Relaxed surfaces of TaO (Pm-3m)

Miller indices refer to the conventional cell with roughly a = 4.2 Å. A slab's termination, or an adsorbate's site, needn't be the most stable one. Unless it was free, the lattice is the bulk crystal's, which may come from another functional.

A (100) slab with O beyond the crystal's formula (O11Ta10), relaxed in r2SCAN:
21
Lattice="4.2081 0 0 0 4.2081 0 0 0 27.5244" pbc="T T F"
O 2.104 0 7.459
O 0 2.104 7.459
Ta 2.104 2.104 7.594
Ta 2.104 0 9.494
Ta 0 2.104 9.494
O 0 0 9.642
O 2.104 0 11.661
O 0 2.104 11.661
Ta 2.104 2.104 11.697
O 0 0 13.762
Ta 2.104 0 13.762
Ta 0 2.104 13.762
Ta 2.104 2.104 15.827
O 2.104 0 15.864
O 0 2.104 15.864
O 0 0 17.883
Ta 2.104 0 18.03
Ta 0 2.104 18.03
Ta 2.104 2.104 19.93
O 2.104 0 20.066
O 0 2.104 20.066
